Relaxed structures from a DFT study of an adlayer of ScCp on Al/Sc-terminated Al3Sc(111)

They can include metastable forms and reference structures, such as a clean host or a free molecule. Learned potentials proposed many of the starting structures, and made any amorphous part.

A slab (Al84C40H40Sc36), relaxed in rev-vdW-DF2 with the first 56 atoms held:
200
Lattice="15.3199 0 0 -7.66 13.2674 0 0 0 27.5" pbc="T T F"
Sc 0 0 6
Al 7.66 0 6
Al 2.736 0.948 6
Al 10.396 0.948 6
Sc 5.471 1.895 6
Al 13.131 1.895 6
Al 0.547 2.843 6
Al 8.207 2.843 6
Al 3.283 3.791 6
Sc 10.943 3.791 6
Al -1.641 4.738 6
Al 6.019 4.738 6
Sc 1.094 5.686 6
Al 8.754 5.686 6
Al -3.83 6.634 6
Al 3.83 6.634 6
Al -1.094 7.581 6
Sc 6.566 7.581 6
Al 1.641 8.529 6
Al 9.301 8.529 6
Sc -3.283 9.477 6
Al 4.377 9.477 6
Al -0.547 10.424 6
Al 7.113 10.424 6
Al -5.471 11.372 6
Sc 2.189 11.372 6
Al -2.736 12.32 6
Al 4.924 12.32 6
Al 6.019 0.316 8.364
Al 13.678 0.316 8.364
Al 1.094 1.264 8.364
Sc 8.754 1.264 8.364
Al 3.83 2.211 8.364
Al 11.49 2.211 8.364
Sc -1.094 3.159 8.364
Al 6.566 3.159 8.364
Al 1.641 4.107 8.364
Al 9.301 4.107 8.364
Sc 4.377 5.054 8.364
Al 12.037 5.054 8.364
Al -0.547 6.002 8.364
Al 7.113 6.002 8.364
Al 2.189 6.95 8.364
Sc 9.848 6.95 8.364
Al -2.736 7.897 8.364
Al 4.924 7.897 8.364
Sc 0 8.845 8.364
Al 7.66 8.845 8.364
Al -4.924 9.793 8.364
Al 2.736 9.793 8.364
Al -2.189 10.74 8.364
Sc 5.471 10.74 8.364
Al 0.547 11.688 8.364
Al 8.207 11.688 8.364
Sc -4.377 12.636 8.364
Al 3.283 12.636 8.364
Sc 12.041 0.628 10.694
Sc 2.165 2.534 10.69
Al 9.852 2.511 10.745
Al 4.93 3.487 10.749
Sc 7.671 4.411 10.734
Al 2.731 5.387 10.729
Sc -2.192 6.299 10.698
Sc 3.26 8.241 10.678
Sc -1.1 12.003 10.716
Al 4.373 0.638 10.781
Al -0.56 1.569 10.777
Al 7.111 1.57 10.764
Al 12.601 3.467 10.79
Al -0.026 4.413 10.772
Al 10.395 5.379 10.767
Al 5.475 6.329 10.765
Al 0.535 7.268 10.775
Al 8.225 7.274 10.789
Al -4.38 8.205 10.789
Al -1.649 9.157 10.771
Al 6.015 9.181 10.799
Al 1.072 10.102 10.771
Sc 8.768 10.128 10.779
Al -3.83 11.081 10.795
Al 3.848 11.059 10.783
Al 6.557 11.997 10.805
Al -6.018 12.958 10.777
Al 1.641 12.956 10.751
Al 3.358 3.879 12.972
Al 3.865 6.647 13.006
Al 10.497 0.909 13.095
Al 2.734 1.078 13.12
Al 8.247 2.698 13.089
Al 0.499 2.852 13.099
Al 5.933 4.795 13.131
Al 8.825 5.755 13.108
Al -1.156 7.52 13.07
Al -0.582 10.442 13.123
Al -0.03 13.237 13.102
Sc 0.047 0 13.238
Sc 5.498 1.93 13.202
Al 13.128 1.867 13.154
Sc 10.89 3.761 13.157
Al -1.708 4.767 13.249
Sc 1.11 5.68 13.223
Al 11.484 6.612 13.159
Sc 6.588 7.595 13.209
Al 9.368 8.431 13.192
Al 1.627 8.544 13.169
Sc -3.288 9.494 13.222
Al 4.356 9.479 13.208
Al 6.965 10.455 13.196
Sc 2.153 11.386 13.175
Al -5.367 11.494 13.163
Al -2.688 12.348 13.212
Al 4.918 12.305 13.196
Sc 7.738 4.343 15.238
H 1.193 6.438 15.199
Sc 8.784 10.173 15.319
Sc 8.979 1.029 15.419
Sc 2.202 3.2 15.421
Sc -0.251 8.748 15.391
H 1.9 11.04 15.411
H 3.917 5.42 15.526
Sc -4.357 13.015 15.499
Sc -0.969 3.08 15.57
C 1.625 5.431 15.606
Sc 3.152 7.702 15.561
H -3.411 8.446 15.826
H 6.175 1.036 15.942
H 11.704 1.623 15.968
H 4.316 2.866 15.981
C 1.698 11.925 16.037
H 10.729 4.939 16.06
C 2.997 5.337 16.134
H 4.33 10.518 16.136
H -0.532 11.922 16.14
H 13.863 0.071 16.291
H 6.02 8.459 16.307
H -1.964 6.287 16.427
C -2.496 8.447 16.425
C 5.249 0.948 16.511
C 4.194 1.894 16.491
C 0.413 12.297 16.529
C 12.536 1.842 16.634
C 0.778 4.719 16.576
C 9.784 4.759 16.572
H 3.751 12.581 16.633
H -0.279 4.994 16.706
H 8.933 6.81 16.695
C 4.155 9.613 16.713
C 13.69 1.029 16.784
C -1.739 7.297 16.768
C 5.058 8.522 16.811
C 2.675 12.649 16.766
C 8.843 5.752 16.927
H -2.226 10.593 16.931
C 9.269 3.498 16.992
C -1.889 9.568 17.042
H 9.852 2.573 17.053
C 3.179 1.436 17.386
C 12.71 3.01 17.422
C 2.933 4.677 17.409
C -5.32 10.689 17.43
C -6.498 11.495 17.424
H -6.552 12.582 17.409
C -2.758 13.19 17.43
C 8.265 -0.001 17.546
H 12.001 3.826 17.541
C 2.999 9.293 17.473
C 9.602 9.331 17.524
C 7.702 10.626 17.506
H 6.656 10.926 17.529
H -4.287 11.022 17.459
C 8.013 3.722 17.628
C 7.749 5.114 17.576
C 4.467 7.54 17.644
C -0.656 7.709 17.591
H 10.277 8.481 17.585
C 8.189 9.295 17.584
H 2.14 9.94 17.628
C 9.666 0.213 17.69
C -0.738 1.7 17.661
H 2.269 1.958 17.678
C 1.617 4.345 17.692
H 7.582 8.405 17.717
H -2.128 12.36 17.736
C -0.748 9.12 17.758
H 4.904 6.582 17.913
C 3.631 0.229 17.968
H 0.216 1.319 18.016
H 3.794 4.407 18.022
H 6.868 5.61 17.98
H 0.103 7.061 18.025
C 3.192 8.01 18.046
H 7.485 0.486 18.127
C -1.351 2.916 18.061
H 7.378 2.966 18.087
H -0.073 9.745 18.34
H 10.145 0.878 18.406
H 1.283 3.821 18.586
H 2.486 7.474 18.677
H -4.56 12.926 18.725
H -0.943 3.65 18.752

A slab (Al84C40H40Sc36), relaxed in rev-vdW-DF2 with the first 56 atoms held:
200
Lattice="15.3199 0 0 -7.66 13.2674 0 0 0 27.5" pbc="T T F"
Sc 0 0 6
Al 7.66 0 6
Al 2.736 0.948 6
Al 10.396 0.948 6
Sc 5.471 1.895 6
Al 13.131 1.895 6
Al 0.547 2.843 6
Al 8.207 2.843 6
Al 3.283 3.791 6
Sc 10.943 3.791 6
Al -1.641 4.738 6
Al 6.019 4.738 6
Sc 1.094 5.686 6
Al 8.754 5.686 6
Al -3.83 6.634 6
Al 3.83 6.634 6
Al -1.094 7.581 6
Sc 6.566 7.581 6
Al 1.641 8.529 6
Al 9.301 8.529 6
Sc -3.283 9.477 6
Al 4.377 9.477 6
Al -0.547 10.424 6
Al 7.113 10.424 6
Al -5.471 11.372 6
Sc 2.189 11.372 6
Al -2.736 12.32 6
Al 4.924 12.32 6
Al 6.019 0.316 8.364
Al 13.678 0.316 8.364
Al 1.094 1.264 8.364
Sc 8.754 1.264 8.364
Al 3.83 2.211 8.364
Al 11.49 2.211 8.364
Sc -1.094 3.159 8.364
Al 6.566 3.159 8.364
Al 1.641 4.107 8.364
Al 9.301 4.107 8.364
Sc 4.377 5.054 8.364
Al 12.037 5.054 8.364
Al -0.547 6.002 8.364
Al 7.113 6.002 8.364
Al 2.189 6.95 8.364
Sc 9.848 6.95 8.364
Al -2.736 7.897 8.364
Al 4.924 7.897 8.364
Sc 0 8.845 8.364
Al 7.66 8.845 8.364
Al -4.924 9.793 8.364
Al 2.736 9.793 8.364
Al -2.189 10.74 8.364
Sc 5.471 10.74 8.364
Al 0.547 11.688 8.364
Al 8.207 11.688 8.364
Sc -4.377 12.636 8.364
Al 3.283 12.636 8.364
Sc 12.032 0.62 10.696
Sc 2.165 2.547 10.705
Sc 7.678 4.415 10.727
Sc -2.187 6.307 10.681
Sc 3.267 8.241 10.712
Sc 8.764 10.134 10.735
Sc -1.097 11.991 10.719
Al 1.633 12.957 10.746
Al 4.378 0.645 10.77
Al -0.569 1.577 10.783
Al 7.107 1.573 10.76
Al 9.853 2.507 10.751
Al 4.937 3.495 10.766
Al 12.591 3.464 10.773
Al -0.023 4.42 10.773
Al 2.737 5.397 10.761
Al 10.399 5.383 10.758
Al 5.474 6.33 10.8
Al 0.551 7.27 10.798
Al 8.22 7.279 10.769
Al -4.372 8.21 10.757
Al -1.638 9.154 10.775
Al 6.011 9.184 10.813
Al 1.074 10.089 10.781
Al 3.85 11.05 10.793
Al -3.824 11.072 10.773
Al 6.552 12.002 10.796
Al -6.018 12.969 10.758
Al 3.383 3.883 13.01
Al 10.461 0.909 13.106
Al 2.741 1.073 13.104
Al 13.109 1.834 13.149
Al 8.262 2.707 13.073
Al 0.417 2.845 13.108
Al 8.845 5.762 13.081
Al 11.482 6.611 13.116
Al 3.874 6.67 13.099
Al -1.142 7.515 13.06
Al 9.396 8.448 13.07
Al -5.402 11.438 13.129
Sc 2.142 11.398 13.149
Al -0.059 13.222 13.089
Sc 5.506 1.943 13.21
Sc 10.905 3.757 13.164
Al -1.715 4.788 13.157
Al 5.974 4.812 13.169
Sc 6.634 7.629 13.242
Sc -3.269 9.489 13.227
Al -0.573 10.423 13.157
Al 6.988 10.471 13.167
Al -2.701 12.347 13.159
Al 4.914 12.298 13.218
Sc -7.606 13.265 13.203
Sc 1.111 5.658 13.261
Al 1.633 8.531 13.262
Al 4.346 9.473 13.326
Sc 7.803 4.319 15.243
H 1.171 6.296 15.281
Sc 8.756 9.969 15.308
H 1.931 11.01 15.29
Sc 8.774 0.966 15.434
Sc 2.069 3.014 15.4
H -3.715 9.048 15.433
Sc -4.44 12.886 15.361
Sc -1.225 3.27 15.532
Sc -0.408 8.703 15.477
H 3.887 5.149 15.589
C 1.606 5.246 15.616
H 11.238 2.118 15.748
Sc 2.919 7.459 15.746
H 6.619 7.585 15.656
H -2.751 6.575 15.906
C 1.728 11.896 15.915
H 9.248 6.948 16.01
C -2.837 8.806 16.06
C 2.963 5.095 16.186
C 7.372 8.165 16.213
H 5.028 3.436 16.264
H -0.474 11.712 16.272
H 3.772 12.689 16.293
C -2.414 7.49 16.392
C 11.998 2.395 16.481
C 8.715 7.778 16.477
C 0.701 4.54 16.553
C 0.484 12.135 16.57
C 2.72 12.675 16.564
H 13.219 0.522 16.66
H 6.813 1.54 16.669
C 5.995 3.594 16.734
H -0.32 4.939 16.699
H 3.789 10.253 16.752
C 7.001 2.601 16.866
H 11.509 4.538 16.91
C -2.175 9.714 16.929
H -2.313 10.792 16.927
H 1.198 1.624 16.997
C 13.044 1.556 16.951
C 7.094 9.329 16.985
H 6.166 9.896 16.977
C 1.979 0.861 17.137
C 12.156 3.676 17.072
C 3.377 9.357 17.207
H 1.185 9.782 17.202
H -6.997 12.33 17.179
C 6.501 4.808 17.263
H 5.971 5.758 17.311
C -5.999 12.75 17.287
C 3.36 1.031 17.441
C 2.834 4.377 17.432
C -1.466 7.593 17.437
C 9.263 8.7 17.403
C 1.99 9.062 17.361
H 3.912 1.965 17.492
C 8.144 3.207 17.471
C 9.756 0.149 17.592
C 0.716 13.067 17.609
C 1.5 4.108 17.682
C 7.833 4.574 17.699
C 8.255 9.649 17.726
C -4.813 12.066 17.67
C -3.765 13.022 17.744
C 13.848 2.318 17.835
H 9.069 2.719 17.772
H 5.191 8.194 17.817
C 4.11 8.278 17.757
H 10.277 8.669 17.798
C -1.318 8.971 17.774
C -2.023 3.626 17.913
H -0.968 6.756 17.92
H -4.716 11.01 17.904
C 1.885 7.803 18.02
H -2.732 12.823 18.026
H 3.664 4.088 18.076
H 8.495 5.31 18.15
H 7.633 0.192 18.3
H 10.259 0.839 18.267
H 0.971 7.3 18.316
C 3.19 7.326 18.257
H -0.616 1.949 18.396
H 8.349 10.465 18.437
H -1.653 4.439 18.534
H 1.122 3.58 18.557
H -0.677 9.377 18.555
H 3.444 6.396 18.756

A slab (Al84C40H40Sc36), relaxed in rev-vdW-DF2 with the first 56 atoms held:
200
Lattice="15.3199 0 0 -7.66 13.2674 0 0 0 27.5" pbc="T T F"
Sc 0 0 6
Al 7.66 0 6
Al 2.736 0.948 6
Al 10.396 0.948 6
Sc 5.471 1.895 6
Al 13.131 1.895 6
Al 0.547 2.843 6
Al 8.207 2.843 6
Al 3.283 3.791 6
Sc 10.943 3.791 6
Al -1.641 4.738 6
Al 6.019 4.738 6
Sc 1.094 5.686 6
Al 8.754 5.686 6
Al -3.83 6.634 6
Al 3.83 6.634 6
Al -1.094 7.581 6
Sc 6.566 7.581 6
Al 1.641 8.529 6
Al 9.301 8.529 6
Sc -3.283 9.477 6
Al 4.377 9.477 6
Al -0.547 10.424 6
Al 7.113 10.424 6
Al -5.471 11.372 6
Sc 2.189 11.372 6
Al -2.736 12.32 6
Al 4.924 12.32 6
Al 6.019 0.316 8.364
Al 13.678 0.316 8.364
Al 1.094 1.264 8.364
Sc 8.754 1.264 8.364
Al 3.83 2.211 8.364
Al 11.49 2.211 8.364
Sc -1.094 3.159 8.364
Al 6.566 3.159 8.364
Al 1.641 4.107 8.364
Al 9.301 4.107 8.364
Sc 4.377 5.054 8.364
Al 12.037 5.054 8.364
Al -0.547 6.002 8.364
Al 7.113 6.002 8.364
Al 2.189 6.95 8.364
Sc 9.848 6.95 8.364
Al -2.736 7.897 8.364
Al 4.924 7.897 8.364
Sc 0 8.845 8.364
Al 7.66 8.845 8.364
Al -4.924 9.793 8.364
Al 2.736 9.793 8.364
Al -2.189 10.74 8.364
Sc 5.471 10.74 8.364
Al 0.547 11.688 8.364
Al 8.207 11.688 8.364
Sc -4.377 12.636 8.364
Al 3.283 12.636 8.364
Sc 12.042 0.612 10.655
Sc 2.168 2.536 10.697
Al 9.852 2.517 10.725
Al 12.594 3.468 10.743
Sc -2.196 6.315 10.679
Sc 3.263 8.232 10.693
Sc -1.097 12.012 10.738
Al 1.633 12.942 10.735
Al 4.376 0.639 10.79
Al -0.555 1.558 10.757
Al 7.127 1.571 10.783
Al 4.929 3.491 10.766
Al -0.024 4.419 10.752
Sc 7.676 4.406 10.758
Al 2.74 5.383 10.753
Al 10.393 5.387 10.771
Al 5.476 6.32 10.784
Al 0.539 7.272 10.777
Al 8.232 7.267 10.798
Al -4.382 8.214 10.79
Al -1.647 9.169 10.774
Al 6.015 9.166 10.797
Al 1.07 10.097 10.781
Sc 8.769 10.124 10.775
Al 3.855 11.044 10.787
Al -3.825 11.084 10.805
Al 6.563 11.991 10.794
Al -6.012 12.957 10.786
Al 10.459 0.881 12.957
Al 13.123 1.818 13.024
Al 3.337 3.868 13.036
Al 2.712 1.088 13.14
Al 0.422 2.849 13.061
Al -1.711 4.795 13.12
Al 8.849 5.737 13.148
Al 3.85 6.643 13.067
Al 11.481 6.619 13.138
Al -1.148 7.531 13.06
Al 6.947 10.441 13.15
Sc 5.496 1.93 13.198
Al 8.286 2.689 13.163
Sc 10.938 3.741 13.153
Al 5.921 4.782 13.152
Sc 1.086 5.671 13.226
Sc 6.604 7.578 13.215
Al 9.37 8.437 13.204
Al 1.624 8.535 13.191
Sc -3.268 9.495 13.243
Al -0.566 10.472 13.162
Sc 2.168 11.371 13.16
Al -5.359 11.487 13.168
Al 4.913 12.292 13.218
Sc -7.619 13.253 13.239
Al 0.024 13.265 13.167
Al 4.348 9.446 13.261
Al -2.687 12.36 13.252
H 1.007 6.416 15.235
Sc 7.667 4.358 15.293
Sc 8.693 10.216 15.296
H 11.822 0.985 15.38
Sc -1.343 3.15 15.408
Sc 1.964 3.15 15.42
Sc -0.304 8.764 15.428
Sc 9.419 1.149 15.484
H 10.783 3.566 15.544
Sc -4.424 13.039 15.537
C 1.4 5.365 15.609
Sc 2.934 7.552 15.649
H -3.584 8.883 15.559
H 1.825 11.236 15.619
H 3.677 5.226 15.672
H 6.06 1.263 15.888
H 4.07 2.943 16.039
H -2.432 6.508 16.03
H -0.545 12.403 16.028
C 12.061 1.763 16.12
C 11.613 3.122 16.123
C 2.731 5.247 16.249
C -2.681 8.721 16.168
H 3.892 10.418 16.239
C 1.649 12.101 16.267
C 5.151 1.086 16.466
C 4.032 1.955 16.525
C 0.464 4.647 16.503
C -2.134 7.449 16.491
C 0.379 12.688 16.526
H -0.587 4.976 16.567
H 7.58 7.149 16.555
C 3.628 9.556 16.847
H 5.564 8.463 16.937
H -2.204 10.762 16.912
H 9.868 5.821 16.976
C 7.657 6.142 16.956
C -2.021 9.694 16.96
C 13.032 1.62 17.146
H 3.663 12.495 17.15
C 2.602 12.725 17.108
C 12.287 3.794 17.181
C 8.867 5.433 17.162
H 5.521 5.52 17.204
C 4.519 8.523 17.224
H -6.484 12.785 17.22
C 6.578 5.277 17.286
H 1.466 9.878 17.34
C -6.521 11.697 17.296
C 4.924 0.025 17.384
H 13.583 0.709 17.375
C 2.341 9.231 17.362
C -5.423 10.788 17.389
C 7.602 10.944 17.413
H -4.361 11.021 17.41
H 6.588 11.339 17.38
C 8.223 0.429 17.51
C 3.102 1.417 17.466
C 2.55 4.561 17.507
H 12.145 4.835 17.467
C -1.123 7.643 17.467
C 8.539 4.125 17.611
C 9.371 9.483 17.565
C 7.959 9.586 17.604
C 7.121 4.032 17.69
C 1.211 4.247 17.677
H 9.958 8.574 17.684
H -2.027 12.517 17.652
H 2.167 1.863 17.802
C 13.165 2.871 17.8
H 7.275 8.773 17.817
C -1.057 9.036 17.761
C 9.599 0.453 17.862
H 7.447 1.059 17.936
H 9.251 3.352 17.896
H -0.514 6.863 17.921
C 3.666 0.232 17.994
H 6.546 3.161 18
C 3.794 7.572 17.991
C 2.451 8.007 18.074
H 3.352 4.268 18.185
H 4.197 6.674 18.449
H 0.795 3.717 18.534
H -0.4 9.508 18.489
H 10.069 1.119 18.585
H -1.494 3.087 18.637
H 1.647 7.487 18.59
H -4.446 12.877 18.761

A slab (Al84C40H40Sc36), relaxed in rev-vdW-DF2 with the first 56 atoms held:
200
Lattice="15.3199 0 0 -7.66 13.2674 0 0 0 27.5" pbc="T T F"
Sc 0 0 6
Al 7.66 0 6
Al 2.736 0.948 6
Al 10.396 0.948 6
Sc 5.471 1.895 6
Al 13.131 1.895 6
Al 0.547 2.843 6
Al 8.207 2.843 6
Al 3.283 3.791 6
Sc 10.943 3.791 6
Al -1.641 4.738 6
Al 6.019 4.738 6
Sc 1.094 5.686 6
Al 8.754 5.686 6
Al -3.83 6.634 6
Al 3.83 6.634 6
Al -1.094 7.581 6
Sc 6.566 7.581 6
Al 1.641 8.529 6
Al 9.301 8.529 6
Sc -3.283 9.477 6
Al 4.377 9.477 6
Al -0.547 10.424 6
Al 7.113 10.424 6
Al -5.471 11.372 6
Sc 2.189 11.372 6
Al -2.736 12.32 6
Al 4.924 12.32 6
Al 6.019 0.316 8.364
Al 13.678 0.316 8.364
Al 1.094 1.264 8.364
Sc 8.754 1.264 8.364
Al 3.83 2.211 8.364
Al 11.49 2.211 8.364
Sc -1.094 3.159 8.364
Al 6.566 3.159 8.364
Al 1.641 4.107 8.364
Al 9.301 4.107 8.364
Sc 4.377 5.054 8.364
Al 12.037 5.054 8.364
Al -0.547 6.002 8.364
Al 7.113 6.002 8.364
Al 2.189 6.95 8.364
Sc 9.848 6.95 8.364
Al -2.736 7.897 8.364
Al 4.924 7.897 8.364
Sc 0 8.845 8.364
Al 7.66 8.845 8.364
Al -4.924 9.793 8.364
Al 2.736 9.793 8.364
Al -2.189 10.74 8.364
Sc 5.471 10.74 8.364
Al 0.547 11.688 8.364
Al 8.207 11.688 8.364
Sc -4.377 12.636 8.364
Al 3.283 12.636 8.364
Sc 12.032 0.616 10.692
Sc 2.166 2.545 10.704
Sc 7.677 4.414 10.729
Sc -2.186 6.313 10.675
Sc 3.266 8.239 10.716
Sc 8.763 10.131 10.732
Sc -1.096 11.993 10.72
Al 1.634 12.958 10.75
Al 4.379 0.645 10.772
Al -0.568 1.574 10.774
Al 7.109 1.573 10.764
Al 9.855 2.507 10.756
Al 4.935 3.494 10.768
Al 12.587 3.466 10.764
Al -0.022 4.422 10.768
Al 2.737 5.396 10.768
Al 10.399 5.383 10.762
Al 5.472 6.329 10.802
Al 0.552 7.273 10.803
Al 8.221 7.275 10.77
Al -4.371 8.211 10.756
Al -1.638 9.157 10.774
Al 6.01 9.18 10.813
Al 1.078 10.091 10.78
Al 3.849 11.047 10.795
Al -3.825 11.073 10.775
Al 6.552 11.997 10.795
Al -6.019 12.966 10.757
Al 3.374 3.875 13.022
Al 10.474 0.907 13.112
Al 2.74 1.069 13.105
Al 13.114 1.833 13.111
Al 8.271 2.699 13.08
Al 0.41 2.843 13.093
Al -1.712 4.798 13.117
Al 8.85 5.75 13.092
Al 11.483 6.616 13.108
Al 3.864 6.669 13.118
Al -1.142 7.52 13.068
Al 9.395 8.442 13.067
Al -0.574 10.419 13.14
Al -5.411 11.426 13.128
Al -0.055 13.225 13.094
Sc 5.507 1.943 13.211
Sc 10.921 3.755 13.182
Al 5.964 4.809 13.163
Sc 6.634 7.621 13.243
Sc -3.271 9.492 13.23
Al 6.991 10.465 13.168
Sc 2.143 11.397 13.159
Al -2.705 12.348 13.164
Al 4.917 12.287 13.22
Sc -7.606 13.264 13.199
Sc 1.102 5.649 13.27
Al 1.636 8.523 13.279
Al 4.345 9.468 13.322
Sc 7.766 4.307 15.241
H 1.111 6.256 15.319
Sc 8.751 9.943 15.316
H 1.858 10.931 15.28
Sc 8.826 0.925 15.445
Sc 2.024 2.986 15.398
Sc -4.461 12.868 15.358
Sc -1.28 3.3 15.474
Sc -0.408 8.741 15.484
H -3.698 9.137 15.474
H 3.824 5.104 15.598
C 1.544 5.209 15.646
H 6.609 7.549 15.64
H 10.871 3.365 15.731
H 12.098 0.955 15.796
H -2.767 6.626 15.827
Sc 2.882 7.407 15.784
C 1.653 11.813 15.912
H 9.239 6.911 15.996
C -2.828 8.846 16.091
H -0.578 11.748 16.123
C 2.907 5.059 16.209
C 7.362 8.128 16.198
C 11.746 3.094 16.338
H 4.992 3.438 16.284
C 12.352 1.809 16.415
C -2.415 7.512 16.354
C 8.705 7.738 16.466
C 0.382 12.104 16.497
H 3.709 12.461 16.461
H 6.753 1.506 16.577
C 0.646 4.485 16.582
C 2.64 12.519 16.644
C 5.969 3.567 16.74
C 6.956 2.553 16.83
H -0.372 4.883 16.754
H 3.82 10.173 16.757
H 1.137 1.566 16.998
C 7.08 9.284 16.98
C -2.153 9.702 17
H 6.151 9.849 16.975
C 1.923 0.808 17.137
H -2.276 10.78 17.058
H -7.031 12.261 17.148
C 3.397 9.293 17.233
C 12.392 3.942 17.278
C 6.508 4.758 17.292
H 1.213 9.761 17.261
C -6.039 12.692 17.268
C 13.377 1.867 17.394
C 8.122 3.121 17.424
C 2.789 4.323 17.446
H 5.997 5.716 17.375
C -1.458 7.553 17.396
C 9.248 8.653 17.401
C 2.008 9.028 17.412
C 3.3 0.99 17.455
H 3.841 1.929 17.518
H 12.148 4.986 17.473
C 9.654 0.012 17.643
C 0.599 13.001 17.569
H 14.027 1.043 17.691
H 9.042 2.609 17.707
C 1.459 4.039 17.697
C 7.843 4.489 17.695
C 8.238 9.598 17.729
C -4.848 12.016 17.653
C -3.812 12.984 17.747
H -0.96 6.689 17.832
H 5.198 8.095 17.811
C 4.119 8.2 17.773
H 10.261 8.62 17.799
C -1.298 8.91 17.801
C 13.393 3.181 17.932
H -4.741 10.959 17.877
H -2.78 12.795 18.037
H 3.623 4.029 18.081
C 1.888 7.772 18.076
H 7.497 0.156 18.222
H 8.529 5.199 18.153
C 3.187 7.27 18.293
H 10.148 0.664 18.363
H 0.969 7.289 18.387
H 8.329 10.409 18.447
H 1.092 3.488 18.563
H -0.65 9.273 18.598
H -1.262 3.546 18.712
H 3.43 6.336 18.788
